Relaxed structures: BaLaAu4

In BaLaAu4, a fraction x of the Ba atoms was replaced by Sr. Every composition used one cell of 12 atoms with 2 of these sites, and the atoms and the lattice relaxed.

BaLaAu4 (Cmmm), relaxed in r2SCAN (our DFT code):
{"group": "Cmmm", "cell": {"a": 4.782, "b": 8.37, "c": 7.941}, "sites": [["Au", "8n", 0, 0.3339, 0.2858], ["Ba", "2a", 0, 0, 0], ["La", "2d", 0, 0, 0.5]]}

BaLaAu4 (Cmmm), relaxed in PBEsol (our DFT code):
{"group": "Cmmm", "cell": {"a": 4.752, "b": 8.283, "c": 7.748}, "sites": [["Au", "8n", 0, 0.3336, 0.2881], ["Ba", "2a", 0, 0, 0], ["La", "2d", 0, 0, 0.5]]}

BaLaAu4 (Cmmm), relaxed in vdW-DF3-opt2 (Quantum ESPRESSO):
{"group": "Cmmm", "cell": {"a": 4.797, "b": 8.359, "c": 7.79}, "sites": [["Au", "8n", 0, 0.3336, 0.2859], ["Ba", "2a", 0, 0, 0], ["La", "2d", 0, 0, 0.5]]}

BaLaAu4 (Cmmm), relaxed in r2SCAN+D3(BJ)-ATM (our DFT code):
{"group": "Cmmm", "cell": {"a": 4.773, "b": 8.347, "c": 7.856}, "sites": [["Au", "8n", 0, 0.3339, 0.285], ["Ba", "2a", 0, 0, 0], ["La", "2d", 0, 0, 0.5]]}

BaLaAu4 (Cmmm), relaxed in HSE06 (our DFT code):
{"group": "Cmmm", "cell": {"a": 4.783, "b": 8.435, "c": 7.976}, "sites": [["Au", "8n", 0, 0.3346, 0.2874], ["Ba", "2a", 0, 0, 0], ["La", "2d", 0, 0, 0.5]]}

BaSrLa2Au8 (Immm), relaxed in PBEsol (our DFT code):
{"group": "Immm", "cell": {"a": 4.698, "b": 8.308, "c": 15.254}, "sites": [["Au", "8l", 0, 0.3339, 0.1426], ["Au", "8l", 0, 0.3357, 0.363], ["Ba", "2c", 0, 0, 0.5], ["La", "4i", 0, 0, 0.2484], ["Sr", "2a", 0, 0, 0]]}

BaSrLa2Au8 (Immm), relaxed in vdW-DF3-opt2 (Quantum ESPRESSO):
{"group": "Immm", "cell": {"a": 4.745, "b": 8.381, "c": 15.296}, "sites": [["Au", "8l", 0, 0.3336, 0.1419], ["Au", "8l", 0, 0.3358, 0.365], ["Ba", "2c", 0, 0, 0.5], ["La", "4i", 0, 0, 0.2481], ["Sr", "2a", 0, 0, 0]]}

BaSrLa2Au8 (Immm), relaxed in r2SCAN+D3(BJ)-ATM (our DFT code):
{"group": "Immm", "cell": {"a": 4.719, "b": 8.363, "c": 15.445}, "sites": [["Au", "8l", 0, 0.3339, 0.1412], ["Au", "8l", 0, 0.336, 0.3654], ["Ba", "2c", 0, 0, 0.5], ["La", "4i", 0, 0, 0.248], ["Sr", "2a", 0, 0, 0]]}

BaSrLa2Au8 (Immm), relaxed in HSE06 (our DFT code):
{"group": "Immm", "cell": {"a": 4.648, "b": 8.573, "c": 15.778}, "sites": [["Au", "8l", 0, 0.3375, 0.143], ["Au", "8l", 0, 0.339, 0.3649], ["Ba", "2c", 0, 0, 0.5], ["La", "4i", 0, 0, 0.2466], ["Sr", "2a", 0, 0, 0]]}

SrLaAu4 (Cmmm), relaxed in r2SCAN (our DFT code) (doubtful: two programs disagree under PBEsol):
{"group": "Cmmm", "cell": {"a": 4.74, "b": 8.291, "c": 7.65}, "sites": [["Au", "8n", 0, 0.3341, 0.2666], ["La", "2d", 0, 0, 0.5], ["Sr", "2a", 0, 0, 0]]}

SrLaAu4 (Cmmm), relaxed in PBEsol (our DFT code) (doubtful: two programs disagree under PBEsol):
{"group": "Cmmm", "cell": {"a": 4.712, "b": 8.217, "c": 7.478}, "sites": [["Au", "8n", 0, 0.3339, 0.2693], ["La", "2d", 0, 0, 0.5], ["Sr", "2a", 0, 0, 0]]}

SrLaAu4 (Cmmm), relaxed in r2SCAN+D3(BJ)-ATM (our DFT code) (doubtful: this method may have relaxed the cell to another structure than the given one):
{"group": "Cmmm", "cell": {"a": 4.637, "b": 8.423, "c": 7.58}, "sites": [["Au", "8n", 0, 0.3369, 0.2651], ["La", "2d", 0, 0, 0.5], ["Sr", "2a", 0, 0, 0]]}

SrLaAu4 (Cmmm), relaxed in HSE06 (our DFT code) (doubtful: this method may have relaxed the cell to another structure than the given one):
{"group": "Cmmm", "cell": {"a": 4.613, "b": 8.577, "c": 7.75}, "sites": [["Au", "8n", 0, 0.339, 0.2687], ["La", "2d", 0, 0, 0.5], ["Sr", "2a", 0, 0, 0]]}
